Relaxed structures: Imm2 Cu2GeTe3(010) on Pa-3 MgTe2(100)

6 cells of Cu2GeTe3(010) on 3 of MgTe2(100), with [10-1] along [010]; the film is strained by +2.1% and −3.5% in the plane and +0.7% along its normal. The learned potential PET-MAD placed the film on the substrate, for up to three pairs of terminations. DFT then relaxed up to 6 Å on each side of the interface, with the rest of the substrate held and the rest of the film rigid, and the same atoms of each slab alone.

The interface (24 Cu, 12 Ge, 42 Mg and 120 Te atoms), relaxed in r2SCAN+rVV10:
198
Lattice="7.0431 0 0 0 21.1293 0 0 0 50.4" pbc="T T F"
Te 6.22 2.591 7.182
Te 4.353 6.107 7.185
Te 6.22 9.634 7.182
Te 4.353 13.15 7.185
Te 6.22 16.677 7.182
Te 4.353 20.193 7.185
Mg 3.66 3.488 8.258
Mg 6.907 7.017 8.262
Mg 3.66 10.531 8.258
Mg 6.907 14.06 8.262
Mg 3.66 17.574 8.258
Mg 6.907 21.103 8.262
Te 2.725 0.717 8.713
Te 0.804 4.244 8.711
Te 2.725 7.76 8.713
Te 0.804 11.287 8.711
Te 2.725 14.803 8.713
Te 0.804 18.33 8.711
Te 4.345 4.352 10.846
Te 4.345 11.395 10.846
Te 4.345 18.438 10.846
Te 6.217 0.832 10.85
Te 6.217 7.875 10.85
Te 6.217 14.918 10.85
Mg 3.476 0.029 11.533
Mg 0.043 3.551 11.531
Mg 3.476 7.072 11.533
Mg 0.043 10.594 11.531
Mg 3.476 14.116 11.533
Mg 0.043 17.637 11.531
Te 2.724 2.724 12.371
Te 0.797 6.246 12.371
Te 2.724 9.767 12.371
Te 0.797 13.289 12.371
Te 2.724 16.81 12.371
Te 0.797 20.332 12.371
Te 6.246 2.724 14.298
Te 4.319 6.246 14.298
Te 6.246 9.767 14.298
Te 4.319 13.289 14.298
Te 6.246 16.81 14.298
Te 4.319 20.332 14.298
Mg 0 0 15.095
Mg 3.522 3.522 15.095
Mg 0 7.043 15.095
Mg 3.522 10.565 15.095
Mg 0 14.086 15.095
Mg 3.522 17.608 15.095
Te 2.724 0.797 15.893
Te 0.797 4.319 15.893
Te 2.724 7.841 15.893
Te 0.797 11.362 15.893
Te 2.724 14.884 15.893
Te 0.797 18.405 15.893
Te 6.246 0.797 17.819
Te 4.319 4.319 17.819
Te 6.246 7.841 17.819
Te 4.319 11.362 17.819
Te 6.246 14.884 17.819
Te 4.319 18.405 17.819
Mg 3.522 0 18.617
Mg 0 3.522 18.617
Mg 3.522 7.043 18.617
Mg 0 10.565 18.617
Mg 3.522 14.086 18.617
Mg 0 17.608 18.617
Te 2.724 2.724 19.414
Te 0.797 6.246 19.414
Te 2.724 9.767 19.414
Te 0.797 13.289 19.414
Te 2.724 16.81 19.414
Te 0.797 20.332 19.414
Te 6.246 2.724 21.341
Te 4.319 6.246 21.341
Te 6.246 9.767 21.341
Te 4.319 13.289 21.341
Te 6.246 16.81 21.341
Te 4.319 20.332 21.341
Mg 0 0 22.138
Mg 3.522 3.522 22.138
Mg 0 7.043 22.138
Mg 3.522 10.565 22.138
Mg 0 14.086 22.138
Mg 3.522 17.608 22.138
Te 2.724 0.797 22.936
Te 0.797 4.319 22.936
Te 2.724 7.841 22.936
Te 0.797 11.362 22.936
Te 2.724 14.884 22.936
Te 0.797 18.405 22.936
Te 6.246 0.797 24.862
Te 4.319 4.319 24.862
Te 6.246 7.841 24.862
Te 4.319 11.362 24.862
Te 6.246 14.884 24.862
Te 4.319 18.405 24.862
Mg 3.568 14.062 25.641
Mg 3.546 21.126 25.644
Mg 6.983 3.541 25.686
Mg 7.034 10.545 25.707
Mg 7.021 17.554 25.672
Mg 3.529 7.041 25.751
Te 0.802 20.254 26.343
Te 2.636 2.715 26.379
Te 0.864 13.284 26.414
Te 2.738 16.777 26.406
Te 0.776 6.266 26.514
Te 2.743 9.819 26.546
Te 5.963 2.855 28.313
Te 4.569 13.315 28.331
Te 4.265 20.398 28.406
Te 6.221 9.855 28.538
Te 6.473 16.829 28.578
Te 4.227 6.303 28.701
Mg 6.941 0.212 28.762
Mg 3.687 17.648 28.947
Mg 3.192 3.622 29
Mg 0.332 14.14 29.151
Mg 7.034 6.99 29.255
Mg 3.521 10.76 29.282
Te 2.447 0.942 29.707
Te 1.137 18.638 29.846
Te 3.1 15.017 29.92
Te 2.566 8.119 30.059
Te 0.757 11.477 30.213
Te 0.562 4.199 30.259
Te 6.329 8.452 32.286
Te 4.046 11.968 32.264
Cu 6.451 11.032 32.394
Cu 3.484 14.442 32.447
Cu 1.15 17.971 32.424
Te 5.808 18.809 32.398
Cu 1.721 7.751 32.462
Te 1.132 15.425 32.48
Te 4.208 1.451 32.6
Te 2.043 5.25 32.669
Cu 6.154 0.018 33.111
Cu 3.971 3.808 33.134
Ge 2.956 11.209 34.533
Te 4.714 15.378 34.529
Te 2.396 18.942 34.49
Te 0.522 1.392 34.604
Ge 0.752 4.142 34.638
Ge 5.345 7.724 34.571
Te 2.792 8.514 34.614
Te 0.365 11.915 34.576
Ge 2.989 0.49 34.658
Ge 0.245 14.625 34.727
Ge 4.91 18.08 34.667
Te 5.314 5.029 34.755
Cu 6.387 0.448 36.67
Cu 4.061 3.932 36.707
Cu 1.681 7.497 36.693
Cu 6.342 11.024 36.708
Cu 1.514 18.087 36.741
Te 6.205 19.027 36.74
Te 4.062 1.405 36.838
Te 6.411 8.495 36.804
Te 4.017 12.007 36.781
Cu 3.873 14.539 36.771
Te 1.544 15.536 36.789
Te 1.773 4.965 36.854
Te 0.473 1.444 38.743
Te 5.169 4.965 38.743
Te 2.821 8.487 38.743
Te 0.473 12.008 38.743
Te 5.169 15.53 38.743
Te 2.821 19.052 38.743
Cu 2.791 0.458 38.806
Cu 0.443 3.979 38.806
Cu 5.139 7.501 38.806
Cu 2.791 11.023 38.806
Cu 0.443 14.544 38.806
Cu 5.139 18.066 38.806
Te 3.906 1.4 40.894
Te 1.559 4.921 40.894
Te 6.254 8.443 40.894
Te 3.906 11.964 40.894
Te 1.559 15.486 40.894
Te 6.254 19.008 40.894
Ge 6.435 0.594 40.964
Ge 4.088 4.115 40.964
Ge 1.74 7.637 40.964
Ge 6.435 11.158 40.964
Ge 4.088 14.68 40.964
Ge 1.74 18.201 40.964
Cu 2.451 0.208 42.53
Cu 0.104 3.73 42.53
Cu 4.799 7.251 42.53
Cu 2.451 10.773 42.53
Cu 0.104 14.294 42.53
Cu 4.799 17.816 42.53
Te 0.325 1.342 43.239
Te 5.021 4.863 43.239
Te 2.673 8.385 43.239
Te 0.325 11.906 43.239
Te 5.021 15.428 43.239
Te 2.673 18.95 43.239

The strained slab of Imm2 Cu2GeTe3(010) alone (24 Cu, 12 Ge and 36 Te atoms), relaxed in r2SCAN+rVV10:
72
Lattice="7.0431 0 0 0 21.1293 0 0 0 24" pbc="T T F"
Te 3.868 1.37 6.546
Te 1.52 4.891 6.546
Te 6.215 8.413 6.546
Te 3.866 11.934 6.546
Te 1.519 15.456 6.546
Te 6.215 18.978 6.546
Cu 5.986 0.241 7.231
Cu 3.638 3.763 7.231
Cu 1.29 7.284 7.23
Cu 5.985 10.806 7.231
Cu 3.638 14.327 7.231
Cu 1.29 17.849 7.231
Ge 2.913 0.598 8.804
Ge 0.565 4.12 8.804
Ge 5.26 7.641 8.804
Ge 2.913 11.163 8.804
Ge 0.565 14.684 8.804
Ge 5.261 18.206 8.804
Te 0.377 1.401 8.89
Te 5.072 4.923 8.891
Te 2.724 8.444 8.89
Te 0.376 11.965 8.89
Te 5.072 15.487 8.89
Te 2.724 19.008 8.89
Cu 6.32 0.452 10.98
Te 4.006 1.438 11.026
Cu 3.972 3.973 10.98
Te 1.658 4.96 11.026
Cu 1.624 7.495 10.98
Te 6.354 8.482 11.026
Cu 6.32 11.016 10.98
Te 4.006 12.003 11.026
Cu 3.972 14.538 10.98
Te 1.658 15.524 11.026
Cu 1.624 18.059 10.98
Te 6.354 19.046 11.026
Te 0.48 1.452 12.988
Te 5.176 4.974 12.988
Te 2.828 8.495 12.988
Te 0.48 12.017 12.988
Te 5.176 15.538 12.988
Te 2.828 19.06 12.988
Cu 2.798 0.466 13.051
Cu 0.451 3.988 13.051
Cu 5.146 7.509 13.051
Cu 2.798 11.031 13.051
Cu 0.451 14.553 13.051
Cu 5.146 18.074 13.051
Te 3.914 1.408 15.139
Te 1.566 4.93 15.139
Te 6.261 8.451 15.139
Te 3.914 11.973 15.139
Te 1.566 15.494 15.139
Te 6.261 19.016 15.139
Ge 6.443 0.602 15.209
Ge 4.095 4.123 15.209
Ge 1.747 7.645 15.209
Ge 6.443 11.167 15.209
Ge 4.095 14.688 15.209
Ge 1.747 18.21 15.209
Cu 2.459 0.216 16.775
Cu 0.111 3.738 16.775
Cu 4.806 7.26 16.775
Cu 2.459 10.781 16.775
Cu 0.111 14.303 16.775
Cu 4.806 17.824 16.775
Te 0.332 1.35 17.483
Te 5.028 4.872 17.483
Te 2.68 8.393 17.483
Te 0.332 11.915 17.483
Te 5.028 15.436 17.483
Te 2.68 18.958 17.483
